Relaxed point defects in K2PtTe2 (Immm)

Each is one defect in a periodic cell, named by the atoms that it adds and removes. Nearby atoms may have rearranged, and its site needn't be the most stable one. Unless it was free, the lattice is the bulk crystal's, which may come from another functional.

One Te vacancy (K20Pt10Te19, charge -2), loosely relaxed in r2SCAN+rVV10:
49
Lattice="-9.92 -3.931 -5.0906 -7.936 0 10.1811 -1.984 11.7931 5.0906" pbc="T T T"
K -9.896 -0.214 -2.785
Pt -11.939 -0.119 0.019
Pt -7.873 0.014 -0.001
Pt -3.967 -0.019 0
Te -9.951 1.604 0.007
Te -5.73 1.937 0.019
Te -9.885 6.069 -0.012
K -11.896 3.853 2.036
K -7.911 3.843 2.051
K -3.854 4.029 2.2
K -9.922 -0.183 2.804
K -13.864 0.042 2.932
K -5.992 0.082 2.942
K -13.95 7.904 2.992
K -9.876 7.86 2.988
K -6 7.931 2.997
Te -11.882 -2.165 5.076
Te -15.835 -2.123 5.111
Te -3.989 2.141 5.093
Te -15.872 2.19 5.091
Te -11.937 2.172 5.067
Te -8.014 2.156 5.084
Pt -5.975 3.895 5.096
Pt -13.902 3.969 5.096
Pt -9.957 3.966 5.076
Te -15.883 5.721 5.147
Te -7.959 5.679 5.089
Te -11.924 5.771 5.053
Te -4.174 5.834 5.125
Te -7.974 10.042 5.075
Te -3.932 10.019 5.09
K -13.917 7.923 7.141
K -9.887 7.904 7.143
K -9.96 0.007 7.19
K -5.985 0.027 7.2
K -13.897 0.084 7.241
K -6.021 7.965 7.189
K -11.83 3.985 8.048
K -7.883 3.902 8.106
K -15.861 3.792 8.16
Pt -11.883 7.849 10.148
Te -9.876 1.751 10.189
Te -13.882 6.103 10.154
Te -9.887 6.087 10.158
Pt -19.785 7.868 10.199
Pt -15.867 7.871 10.165
Pt -7.942 7.874 10.183
Te -9.921 9.625 10.188
K -9.908 7.769 13.234

One Pt vacancy (K20Pt9Te20, charge -2), relaxed in r2SCAN+rVV10:
49
Lattice="-9.92 -3.931 -5.0906 -7.936 0 10.1811 -1.984 11.7931 5.0906" pbc="T T T"
K -9.901 -0.107 -3.064
Te -9.965 -1.842 -0.042
Pt -11.948 -0.083 -0.019
Pt -8.024 -0.022 -0.004
Pt -4.067 -0.032 0.011
Te -10.023 1.724 -0.03
Te -6.035 1.729 0.033
Te -9.684 5.957 -0.001
K -11.913 4.027 1.998
K -7.917 3.875 2.102
K -3.998 3.976 2.079
K -13.899 7.858 2.829
K -9.94 7.877 2.831
K -13.812 0.042 2.992
K -9.899 -0.009 2.977
K -5.938 -0.044 3.006
K -6.042 7.806 2.98
Te -11.883 2.164 5.049
Te -11.884 5.707 5.037
Te -11.801 -2.152 5.096
Te -15.616 -1.967 5.096
Te -4.049 2.125 5.083
Te -15.873 2.199 5.096
Te -7.959 2.152 5.139
Pt -13.857 3.93 5.06
Pt -9.922 3.929 5.09
Pt -5.983 3.925 5.117
Te -15.79 5.733 5.096
Te -7.958 5.691 5.126
Te -3.966 5.656 5.083
Te -4.222 9.825 5.082
Te -8.043 10.012 5.083
K -13.798 0.051 7.197
K -6.027 7.815 7.186
K -13.903 7.902 7.174
K -9.942 7.866 7.201
K -9.901 -0.019 7.347
K -5.941 0 7.351
K -15.841 3.882 8.101
K -11.922 3.98 8.074
K -7.928 3.83 8.181
Te -13.807 6.125 10.144
Te -10.158 1.9 10.18
Te -9.818 6.135 10.207
Pt -15.774 7.888 10.169
Pt -11.821 7.878 10.182
Pt -7.889 7.94 10.2
Te -9.877 9.696 10.22
K -9.938 7.962 13.241

One Pt vacancy (K20Pt9Te20, charge -1, atomic moments summing to 0.7 μB), relaxed in r2SCAN+rVV10:
49
Lattice="-9.92 -3.931 -5.0906 -7.936 0 10.1811 -1.984 11.7931 5.0906" pbc="T T T"
K -9.906 -0.029 -3.029
Te -9.892 -1.806 -0.034
Pt -11.896 -0.064 -0.012
Pt -7.93 -0.002 0.008
Pt -3.92 0.002 0.011
Te -9.95 1.726 0
Te -5.942 1.746 0.046
Te -9.784 5.935 -0.003
K -11.913 3.954 2.041
K -7.924 3.865 2.109
K -3.995 3.978 2.079
K -13.901 7.859 2.879
K -9.927 7.876 2.876
K -9.925 -0.027 3
K -5.955 -0.04 3.039
K -13.829 0.063 2.985
K -6.025 7.778 2.98
Te -11.898 5.694 5.04
Te -11.91 -2.188 5.094
Te -15.666 -1.952 5.095
Te -4.008 2.148 5.081
Te -15.903 2.197 5.1
Te -11.89 2.165 5.072
Te -7.945 2.165 5.139
Pt -13.88 3.923 5.075
Pt -9.922 3.929 5.088
Pt -5.96 3.934 5.102
Te -15.831 5.709 5.098
Te -7.951 5.691 5.105
Te -3.935 5.659 5.077
Te -4.172 9.81 5.082
Te -7.932 10.046 5.085
K -13.885 7.896 7.14
K -13.816 0.078 7.198
K -6.011 7.795 7.192
K -9.917 7.883 7.178
K -9.913 -0.018 7.302
K -5.939 -0.002 7.3
K -15.846 3.879 8.099
K -7.928 3.903 8.138
K -11.918 3.99 8.07
Te -13.901 6.109 10.132
Te -10.057 1.922 10.181
Te -9.891 6.132 10.178
Pt -15.92 7.855 10.168
Pt -11.914 7.858 10.169
Pt -7.943 7.92 10.189
Te -9.949 9.66 10.212
K -9.934 7.886 13.208

One interstitial Te atom (K20Pt10Te21, charge -2), loosely relaxed in r2SCAN+rVV10:
51
Lattice="-9.92 -3.931 -5.0906 -7.936 0 10.1811 -1.984 11.7931 5.0906" pbc="T T T"
K -10.06 -0.034 -3.013
Te -10.109 -1.947 -0.005
Pt -3.892 -0.472 0.043
Pt -8.041 -0.299 0.003
Pt -11.918 -0.035 0.01
Te -9.869 1.654 -0.034
Te -9.783 6.277 -0.015
Te -5.913 1.182 0.121
K -11.764 3.827 2.039
K -8.034 3.915 2.133
K -3.896 3.91 2.136
K -9.955 7.918 2.949
K -13.862 -0.039 2.993
K -9.798 -0.034 2.96
K -13.894 7.752 2.964
K -5.821 -0.108 3.115
K -5.88 8.139 3.238
Te -11.882 2.132 4.998
Te -15.802 2.161 5.007
Pt -13.826 3.924 5.012
Pt -9.876 3.921 5.003
Te -11.861 5.695 5.002
Pt -17.808 -3.892 5.114
Te -16.088 -1.906 5.077
Te -11.759 -1.854 5.138
Te -7.914 2.141 5.112
Te -3.981 2.132 5.106
Pt -5.949 3.908 5.102
Te -15.77 5.703 5.073
Te -7.891 5.71 5.07
Te -3.981 5.683 5.098
Te -3.658 9.848 5.142
Te -8.048 9.747 5.18
K -13.926 -0.056 7.177
K -10.019 7.894 7.228
K -5.852 7.905 7.172
K -9.792 -0.038 7.267
K -5.891 0.155 7.25
K -13.905 7.754 7.292
K -16.467 3.91 7.852
K -11.359 3.85 7.852
K -7.895 4.079 8.072
Te -13.918 4.021 9.701
Pt -7.893 7.89 10.075
Te -10.014 1.619 10.215
Te -9.937 6.181 10.17
Pt -15.924 8.347 10.229
Te -9.704 9.805 10.232
Pt -11.756 8.159 10.263
Te -13.902 6.741 10.51
K -9.953 7.798 13.177

One interstitial K atom (K21Pt10Te20, charge +1), relaxed in r2SCAN+rVV10:
51
Lattice="-9.92 -3.931 -5.0906 -7.936 0 10.1811 -1.984 11.7931 5.0906" pbc="T T T"
K -9.924 -0.049 -2.954
Te -9.947 -1.793 0.047
Pt -7.973 -0.025 0.045
Pt -3.986 0.016 0.038
Pt -11.947 -0.062 0.056
Te -9.986 1.695 0.092
Te -5.994 1.738 0.067
Te -9.93 6.134 0.075
Pt -11.903 7.873 0.064
K -11.907 3.943 2.032
K -7.933 3.928 2.089
K -3.974 3.9 2.111
K -13.767 -0.039 3.034
K -5.961 -0.014 3.044
K -13.894 7.868 3.049
K -9.883 -0.037 3.059
K -9.932 7.876 3.067
K -6.052 7.872 3.089
Pt -13.873 3.945 4.823
Te -11.915 2.173 5.027
Pt -9.919 3.923 4.97
Te -11.893 5.697 5.044
Te -4.02 2.126 5.115
Te -15.844 2.196 5.064
Te -7.97 2.152 5.098
Pt -5.977 3.898 5.121
Te -3.997 5.64 5.143
Te -15.827 5.711 5.087
Te -7.948 5.672 5.123
Te -7.953 10.049 5.123
Te -3.993 10.066 5.139
Te -15.851 -2.172 5.164
Te -11.88 -2.166 5.173
K -5.965 7.886 7.142
K -13.884 -0.037 7.211
K -9.922 -0.015 7.218
K -5.953 0.024 7.231
K -13.893 7.938 7.234
K -9.91 7.919 7.211
K -13.805 3.98 7.761
K -10.792 3.956 7.913
K -16.831 3.881 7.998
K -7.535 3.898 8.095
Pt -7.908 7.899 10.133
Te -9.884 9.643 10.25
Te -9.906 1.752 10.259
Te -13.865 6.147 10.29
Te -9.868 6.149 10.269
Pt -15.859 7.878 10.254
Pt -11.874 7.89 10.253
K -10.267 7.87 13.248

One interstitial Pt atom (K20Pt11Te20, charge +2), relaxed in r2SCAN+rVV10:
51
Lattice="-9.92 -3.931 -5.0906 -7.936 0 10.1811 -1.984 11.7931 5.0906" pbc="T T T"
K -9.882 0.048 -3.01
K -11.924 -3.812 -2.174
Pt -3.965 -0.025 -0.078
Te -9.933 -1.748 -0.009
Pt -11.914 -0.004 0.004
Pt -7.937 0.001 0.033
Te -5.932 1.751 -0.011
Te -9.923 1.739 0.051
Te -9.957 6.105 0.072
K -11.918 3.897 2.093
K -7.921 3.902 2.074
K -3.978 3.947 2.06
K -9.902 -0.053 3.048
K -13.882 -0.024 3.024
K -5.946 0.016 3.016
K -9.908 7.941 2.994
K -5.974 7.892 3.031
Te -11.96 -2.195 4.997
Te -7.905 5.742 5.036
Te -11.891 5.783 5
Te -15.941 -2.162 5.055
Te -4.001 2.184 5.092
Pt -9.913 4.04 5.052
Te -15.867 5.69 5.088
Te -3.967 5.682 5.096
Te -7.948 10.04 5.137
Te -15.753 2.201 5.215
Te -7.96 2.239 5.243
Pt -13.838 4.008 5.203
Pt -5.969 3.957 5.162
Te -3.986 9.987 5.177
Te -11.879 2.265 5.285
K -9.882 -0.788 7.133
Pt -9.902 2.248 7.098
K -13.931 7.864 7.134
K -9.941 7.861 7.123
K -13.859 -0.038 7.192
K -5.979 -0.007 7.188
K -5.944 7.864 7.208
K -15.91 3.971 8.176
K -12.101 4.288 8.17
K -7.731 4.296 8.19
Te -9.933 1.64 9.606
Pt -7.976 -0.022 10.1
Te -9.833 9.556 10.084
Te -9.927 6.113 10.202
Pt -7.881 7.809 10.182
Pt -15.934 7.879 10.189
Pt -11.911 7.878 10.177
Te -13.944 6.162 10.263
K -9.872 7.811 13.219

One interstitial Pt atom (K20Pt11Te20, charge +1, atomic moments summing to 0.8 μB), relaxed in r2SCAN+rVV10:
51
Lattice="-9.92 -3.931 -5.0906 -7.936 0 10.1811 -1.984 11.7931 5.0906" pbc="T T T"
K -9.883 0.038 -3.013
K -11.925 -3.809 -2.183
Pt -3.967 -0.033 -0.072
Te -9.927 -1.747 -0.011
Pt -11.915 -0.005 0.002
Pt -7.937 0.009 0.027
Te -9.928 1.748 0.042
Te -5.926 1.754 -0.007
Te -9.942 6.092 0.062
K -11.911 3.912 2.103
K -7.92 3.911 2.085
K -3.972 3.942 2.064
K -13.878 -0.016 3.017
K -9.905 -0.029 3.043
K -5.953 0.022 3.008
K -9.91 7.914 2.99
K -5.98 7.885 3.025
Te -11.954 -2.189 5.002
Te -11.91 5.795 5.015
Te -7.897 5.757 5.044
Te -15.934 -2.165 5.064
Te -4.003 2.179 5.088
Pt -5.969 3.956 5.14
Pt -9.918 4.057 5.064
Te -15.875 5.692 5.099
Te -3.964 5.687 5.099
Te -7.962 10.029 5.136
Te -15.761 2.193 5.204
Te -7.982 2.238 5.215
Te -11.863 2.254 5.248
Pt -13.842 3.998 5.181
Te -3.985 9.985 5.182
Pt -9.907 2.218 7.143
K -9.938 7.848 7.133
K -13.934 7.871 7.135
K -9.883 -0.779 7.153
K -13.821 -0.02 7.199
K -6.013 0.013 7.192
K -5.945 7.873 7.215
K -12.092 4.264 8.146
K -15.901 3.965 8.165
K -7.741 4.27 8.17
Te -9.932 1.666 9.674
Te -9.835 9.561 10.09
Te -9.93 6.104 10.208
Te -13.935 6.158 10.247
Pt -7.889 7.807 10.181
Pt -15.926 7.877 10.183
Pt -11.906 7.879 10.173
K -9.871 7.815 13.218
Pt -9.954 11.763 15.194

Te in place of one K atom (K19Pt10Te21, charge +1), relaxed in r2SCAN+rVV10:
50
Lattice="-9.92 -3.931 -5.0906 -7.936 0 10.1811 -1.984 11.7931 5.0906" pbc="T T T"
K -9.993 -0.014 -2.991
Pt -4.023 -0.124 -0.12
Te -10.018 -1.723 -0.013
Pt -7.995 -0.021 -0.016
Pt -0.04 0 -0.006
Te -5.957 1.688 0
Te -9.928 1.765 0.035
Pt -11.957 0.06 0.056
Te -9.991 6.124 0.168
K -11.926 3.915 2.126
K -7.922 3.937 2.055
K -3.962 3.952 2.065
Te -8.764 7.843 2.947
K -5.482 7.868 2.868
K -9.932 0.006 3.021
K -5.89 0.011 3.047
K -13.916 0.066 3.034
K -13.561 7.812 2.965
Te -11.943 -2.179 5.016
Pt -6.003 4.053 4.988
Te -3.962 9.994 5.029
Te -15.951 2.14 5.084
Te -11.923 2.155 5.128
Te -7.926 2.22 5.07
Te -4.052 2.282 5.124
Pt -13.933 3.877 5.13
Pt -9.961 3.931 5.087
Te -11.966 5.634 5.109
Te -15.881 5.671 5.102
Te -8.06 5.73 5.081
Te -3.986 5.769 5.096
Te -8.07 9.99 5.07
Te -15.945 -2.176 5.233
K -13.917 -0.004 7.145
K -9.913 -0.011 7.108
K -13.94 7.877 7.115
K -10.072 7.873 7.11
K -5.961 -0.018 7.249
K -5.97 7.884 7.183
K -15.857 3.891 8.094
K -11.95 3.927 8.114
K -7.99 3.872 8.136
Te -10.024 1.676 10.148
Te -13.933 6.118 10.112
Te -9.956 6.112 10.133
Pt -11.933 7.868 10.089
Pt -7.97 7.865 10.161
Te -9.941 9.623 10.152
Pt -15.924 7.868 10.449
K -9.79 7.854 13.159

Te in place of one K atom (K19Pt10Te21, charge -1), relaxed in r2SCAN+rVV10:
50
Lattice="-9.92 -3.931 -5.0906 -7.936 0 10.1811 -1.984 11.7931 5.0906" pbc="T T T"
K -9.848 -0.031 -3.004
Te -9.905 -1.67 -0.008
Te -5.966 -1.655 0.041
Pt -11.881 0.086 0.004
Pt -7.94 0.097 0.03
Pt -3.965 0.08 0.029
Te -9.918 1.863 -0.012
Te -5.951 1.845 0.051
K -12.128 3.596 2.134
K -3.966 3.982 2.063
K -8.095 4.093 2.144
Te -10.659 6.467 2.636
K -6.6 7.837 2.927
K -13.866 -0.043 2.965
K -9.866 0.03 2.993
K -5.867 0.079 3.016
K -13.72 7.85 2.984
Te -15.829 -2.122 4.983
Te -3.841 2.162 5.013
Te -4.05 5.679 5.044
Te -4.005 10.076 5.024
Te -11.807 -2.104 5.085
Te -7.934 2.109 5.088
Te -15.804 2.189 5.055
Pt -5.915 3.817 5.132
Pt -13.82 3.949 5.134
Te -15.791 5.72 5.081
Te -11.903 2.135 5.211
Pt -9.882 3.861 5.301
Te -7.85 5.576 5.282
Te -11.804 5.654 5.346
K -5.891 0.145 7.025
K -9.855 7.931 7.096
K -5.97 7.944 7.145
K -13.903 -0.038 7.213
K -9.855 0.012 7.194
K -13.832 7.943 7.156
K -15.836 3.918 8.068
K -11.855 3.868 8.23
K -7.926 3.87 8.173
Te -17.769 6.235 9.895
Pt -15.808 7.965 9.977
Pt -7.899 0.041 10.067
Te -13.852 6.168 10.109
Pt -11.842 7.904 10.145
Te -9.875 1.785 10.217
Te -9.86 6.14 10.151
Pt -7.86 7.883 10.158
Te -9.83 9.639 10.153
K -10.064 7.891 13.174

Te in place of one K atom (K19Pt10Te21, charge -3), relaxed in r2SCAN+rVV10:
50
Lattice="-9.92 -3.931 -5.0906 -7.936 0 10.1811 -1.984 11.7931 5.0906" pbc="T T T"
K -9.83 -0.089 -2.965
Te -9.949 6.099 -0.199
Te -9.939 -1.622 0.013
Te -5.892 -1.603 0.009
Pt -7.925 0.104 0.049
Te -9.884 1.887 0.031
Pt -11.887 0.196 0.087
Pt -3.921 0.187 0.094
Te -5.941 1.873 0.063
K -11.933 3.947 2.052
K -7.998 4.071 2.073
K -3.931 3.916 2.158
K -13.902 0.024 2.926
K -13.403 7.897 2.937
K -6.451 7.885 2.937
K -9.908 0.013 3.004
K -5.773 0.075 3.045
Te -9.924 7.864 3.753
Te -15.802 -2.209 4.936
Te -11.917 -2.176 5.034
Te -16.015 2.013 5.06
Te -11.923 2.061 5.115
Te -7.964 2.063 5.057
Te -3.725 2.13 5.071
Pt -9.93 3.832 5.09
Pt -5.957 3.754 5.139
Te -11.964 5.539 5.057
Te -15.834 5.602 5.081
Te -7.915 5.565 5.065
Te -4.189 5.753 5.074
Te -4.013 10.108 5.089
Pt -13.934 3.74 5.16
K -5.866 0.041 7.045
K -13.823 7.803 7.12
K -9.906 7.854 7.13
K -13.95 -0.025 7.192
K -9.916 -0.016 7.205
K -6.004 7.88 7.161
K -7.92 3.87 8.035
K -15.879 3.901 8.053
K -11.88 3.859 8.098
Pt -7.918 0.029 10.037
Pt -15.851 7.807 10.016
Te -13.84 6.073 10.137
Te -9.784 1.908 10.16
Te -9.961 6.088 10.173
Pt -7.953 7.823 10.168
Pt -11.904 7.879 10.153
Te -9.894 9.629 10.159
K -10.091 7.836 13.197

Te in place of one K atom (K19Pt10Te21, charge -2, atomic moments summing to 0.6 μB), loosely relaxed in r2SCAN+rVV10:
50
Lattice="-9.92 -3.931 -5.0906 -7.936 0 10.1811 -1.984 11.7931 5.0906" pbc="T T T"
K -9.846 -0.077 -2.974
Te -9.922 6.09 -0.156
Te -9.858 -1.717 -0.005
Te -5.838 -1.593 0.027
Pt -11.889 0.068 0.001
Te -9.914 1.807 0.012
Pt -7.904 0.072 0.053
Pt -3.909 0.204 0.101
Te -5.956 1.864 0.07
K -3.925 3.919 2.101
K -11.878 4.001 2.075
K -7.983 4.038 2.051
K -13.48 7.875 2.943
K -6.37 7.893 2.937
K -13.902 0.015 2.959
K -9.898 0.007 2.996
K -5.806 0.034 3.049
Te -9.926 7.855 3.743
Te -15.818 -2.216 4.957
Te -11.919 -2.16 5.036
Te -7.938 2.14 5.033
Te -8.01 5.648 5.048
Te -16.024 2.025 5.057
Te -11.915 2.057 5.115
Te -3.859 2.157 5.067
Pt -9.959 3.853 5.103
Pt -5.957 3.881 5.054
Te -12.024 5.52 5.113
Te -15.817 5.601 5.079
Te -4.059 5.729 5.071
Te -4.025 10.106 5.084
Pt -13.946 3.717 5.166
K -5.903 -0.004 7.076
K -13.864 7.839 7.134
K -13.957 -0.029 7.19
K -9.904 0.002 7.197
K -5.962 7.85 7.166
K -9.913 7.863 7.163
K -7.927 3.891 8.032
K -11.883 3.844 8.122
K -15.881 3.894 8.059
Pt -15.85 7.821 10.039
Pt -7.909 0.003 10.057
Te -13.844 6.084 10.134
Te -9.766 1.889 10.161
Te -9.957 6.114 10.179
Pt -7.953 7.844 10.162
Pt -11.911 7.89 10.154
Te -9.905 9.641 10.16
K -10.05 7.887 13.184

Te in place of one Pt atom (K20Pt9Te21, charge -2), relaxed in r2SCAN+rVV10:
50
Lattice="-9.92 -3.931 -5.0906 -7.936 0 10.1811 -1.984 11.7931 5.0906" pbc="T T T"
K -9.909 -0.064 -3.043
Te -10.027 -1.801 -0.054
Pt -11.987 -0.018 -0.024
Pt -8.019 -0.018 -0.022
Pt -4.184 -0.003 -0.004
Te -10.015 1.749 -0.031
Te -6.089 1.812 0.014
Te -9.489 5.883 -0.002
K -11.919 3.999 2.011
K -7.894 3.814 2.186
K -4.02 4.012 2.151
K -9.899 7.849 2.911
K -6.041 7.773 2.932
K -13.972 7.876 2.905
K -9.866 -0.021 2.958
K -5.964 -0.007 2.979
K -13.791 0.054 2.962
Te -11.874 2.164 5.027
Pt -13.868 3.939 5.022
Te -11.87 5.725 4.991
Te -11.768 -2.109 5.079
Te -15.548 -2.019 5.095
Te -15.834 2.136 5.058
Te -4.019 2.118 5.09
Pt -9.921 3.929 5.079
Pt -5.975 3.917 5.139
Te -15.822 5.739 5.067
Te -7.967 5.693 5.132
Te -4.004 5.715 5.101
Te -4.309 9.868 5.065
Te -8.071 9.968 5.07
Te -1.983 11.764 5.079
Te -7.973 2.132 5.171
K -9.94 0.004 7.247
K -13.804 0.076 7.215
K -6.053 7.795 7.2
K -13.873 7.865 7.175
K -9.98 7.88 7.194
K -5.867 -0.014 7.258
K -15.821 3.842 7.998
K -11.938 4.032 7.973
K -7.921 3.863 8.15
Te -13.75 6.047 10.13
Te -10.331 1.965 10.161
Te -9.826 6.108 10.186
Pt -15.656 7.862 10.155
Pt -11.82 7.877 10.174
Pt -7.852 7.872 10.178
Te -9.809 9.657 10.212
K -9.932 7.921 13.2

K in place of one Te atom (K21Pt10Te19, charge -1), loosely relaxed in r2SCAN+rVV10:
50
Lattice="-9.92 -3.931 -5.0906 -7.936 0 10.1811 -1.984 11.7931 5.0906" pbc="T T T"
K -9.861 0.072 -3.007
K -9.874 -2.199 -0.054
Te -9.855 6.044 -0.093
Pt -3.919 -0.047 -0.015
Pt -7.805 0.12 -0.006
Te -9.942 1.604 0.005
Te -5.627 1.957 0.008
Pt -11.83 7.824 0.012
Pt -12.029 0.02 0.052
K -11.874 3.846 2.016
K -7.892 3.768 2.025
K -3.862 3.999 2.231
K -6.087 0.128 2.936
K -9.664 7.642 2.868
K -14.186 7.69 2.899
K -13.869 0.028 2.956
K -10.002 0.061 3.002
K -5.954 7.961 2.999
Te -11.868 -2.193 5.048
Te -11.93 5.874 5.035
Te -3.887 9.978 5.031
Te -15.836 -2.159 5.128
Te -3.953 2.103 5.129
Te -15.841 2.245 5.07
Te -8.076 2.177 5.104
Te -11.985 2.255 5.093
Pt -5.972 3.836 5.115
Pt -9.982 4.028 5.069
Pt -13.921 4.072 5.086
Te -15.981 5.737 5.134
Te -7.903 5.65 5.073
Te -4.232 5.831 5.138
Te -7.969 10.049 5.08
K -9.999 0.024 7.192
K -13.9 0.075 7.244
K -6.073 0.06 7.168
K -5.958 7.994 7.17
K -14.128 7.67 7.277
K -9.657 7.702 7.259
K -7.869 3.905 8.106
K -11.824 4.039 8.061
K -15.848 3.772 8.173
Te -9.832 1.713 10.239
Te -9.907 6.047 10.211
Te -13.902 6.052 10.242
Pt -11.903 7.801 10.154
Pt -15.848 7.855 10.167
Pt -7.969 7.851 10.207
Te -9.961 9.594 10.162
K -9.911 7.733 13.241

K in place of one Te atom (K21Pt10Te19, charge +2, atomic moments summing to 0.6 μB), relaxed in r2SCAN+rVV10:
50
Lattice="-9.92 -3.931 -5.0906 -7.936 0 10.1811 -1.984 11.7931 5.0906" pbc="T T T"
K -9.865 0.183 -3.006
Te -9.96 6.102 -0.109
K -9.893 -2.416 0.007
Te -6.25 -1.725 -0.008
Pt -4.088 -0.062 -0.032
Pt -11.767 0.21 0.01
Pt -8.057 0.229 0.004
Te -5.938 1.764 -0.027
Te -9.923 1.986 0.024
K -7.908 3.937 2.095
K -3.947 3.932 2.109
K -11.933 4.052 2.078
K -14.117 7.595 2.87
K -9.609 7.554 2.88
K -6.016 0.08 3.028
K -9.964 0.168 3.044
K -5.952 7.953 2.973
K -13.878 -0.018 3.055
Te -11.893 -2.206 5.022
Te -4.047 9.993 4.977
Te -7.939 2.237 5.114
Te -3.656 2.185 5.106
Te -15.783 2.266 5.064
Te -11.883 2.352 5.097
Pt -5.801 3.859 5.118
Pt -13.871 4.102 5.082
Pt -9.848 4.074 5.104
Te -15.971 5.73 5.075
Te -7.722 5.659 5.122
Te -3.938 5.681 5.116
Te -11.848 5.867 5.089
Pt -2.052 11.752 5.089
Te -15.937 -2.213 5.161
K -13.849 -0.006 7.122
K -9.94 0.021 7.113
K -6.003 0.09 7.135
K -5.937 7.951 7.158
K -14.115 7.577 7.308
K -9.616 7.568 7.292
K -15.87 3.969 8.076
K -11.894 4.012 8.11
K -7.917 3.894 8.175
Pt -11.924 7.804 10.148
Te -9.957 9.572 10.075
Te -10.009 1.675 10.217
Te -9.93 6.056 10.248
Pt -7.949 7.836 10.176
Pt -15.903 7.855 10.169
Te -13.932 6.068 10.278
K -9.961 7.926 13.136

K in place of one Pt atom (K21Pt9Te20, charge -1), loosely relaxed in r2SCAN+rVV10:
50
Lattice="-9.92 -3.931 -5.0906 -7.936 0 10.1811 -1.984 11.7931 5.0906" pbc="T T T"
K -9.915 -0.041 -3.061
K -12.133 -3.907 -2.18
Te -9.977 -1.836 -0.099
Pt -11.955 -0.069 -0.041
Pt -8.03 -0.025 0
Pt -4.103 -0.018 0.021
Te -10.02 1.721 -0.022
Te -9.515 5.804 0.02
Te -6.059 1.732 0.075
K -11.918 3.968 1.985
K -4.048 4.05 2.111
K -7.895 3.781 2.184
K -6.039 7.74 2.937
K -9.746 7.857 2.932
K -9.884 -0.031 2.963
K -6 -0.044 3.041
K -13.768 0.083 2.964
Te -11.881 2.168 5.031
Pt -13.851 3.929 5.03
Te -11.877 5.712 4.953
Te -11.795 -2.162 5.067
Te -15.478 -1.868 5.113
Te -4.051 2.143 5.078
Te -15.866 2.192 5.09
Pt -9.919 3.926 5.09
Pt -5.99 3.927 5.147
Te -15.791 5.713 5.099
Te -7.961 5.687 5.146
Te -3.978 5.666 5.089
Te -4.363 9.727 5.068
Te -8.049 10.02 5.111
Te -7.961 2.141 5.225
K -13.841 7.9 7.136
K -10.095 0 7.242
K -13.803 0.116 7.24
K -6.074 7.773 7.216
K -9.956 7.886 7.215
K -11.944 4.077 7.993
K -15.795 3.809 8.069
K -7.922 3.89 8.191
Te -13.783 6.125 10.102
Te -10.327 2.052 10.16
Te -9.824 6.135 10.2
Pt -15.74 7.874 10.156
Pt -11.812 7.884 10.177
Pt -7.89 7.927 10.22
Te -9.866 9.695 10.279
K -7.709 11.761 12.355
K -9.925 7.898 13.237
K -9.92 11.79 15.267

Pt in place of one K atom (K19Pt11Te20, charge +1), relaxed in r2SCAN+rVV10:
50
Lattice="-9.92 -3.931 -5.0906 -7.936 0 10.1811 -1.984 11.7931 5.0906" pbc="T T T"
K -10.047 0.194 -3.088
Te -9.691 -1.937 -0.21
Pt -11.814 -0.215 -0.177
Pt -7.847 -0.035 -0.126
Pt -3.872 0.039 -0.118
Te -9.906 1.653 -0.055
Te -5.886 1.758 -0.032
Pt -11.89 7.868 0.223
Te -9.968 6.315 1.164
K -12.024 3.808 1.966
K -3.962 3.851 1.995
K -7.839 3.741 2.116
K -14.098 7.847 2.847
K -9.908 -0.117 2.913
K -13.85 -0.001 2.981
K -6.018 -0.013 2.991
K -6.04 7.851 2.984
Pt -10.902 7.899 3.114
Pt -13.83 4.131 4.9
Te -11.689 5.888 4.853
Te -3.904 10.036 4.914
Te -11.99 -2.171 5.006
Te -11.873 2.33 4.976
Pt -9.824 4.012 4.987
Te -3.851 5.494 5.03
Te -7.758 5.649 5.017
Te -7.819 10.077 4.98
Te -3.927 2.012 5.084
Te -15.748 2.279 5.057
Pt -5.874 3.809 5.117
Te -15.935 5.738 5.092
Te -7.943 2.15 5.175
Te -15.948 -2.323 6.215
K -9.956 -0.013 7.044
K -9.719 7.873 7.015
K -13.72 0.142 7.135
K -13.755 7.83 7.071
K -5.89 7.918 7.087
K -5.942 0.016 7.597
K -11.905 4.048 7.957
K -15.858 3.88 8.102
K -7.92 4.072 8.074
Te -9.814 1.804 9.989
Te -14.006 6.133 10.112
Te -9.988 6.127 10.064
Pt -7.938 7.833 10.145
Pt -11.978 7.875 10.092
Te -9.928 9.579 10.16
Pt -15.96 7.898 10.584
K -10.015 7.764 13.122
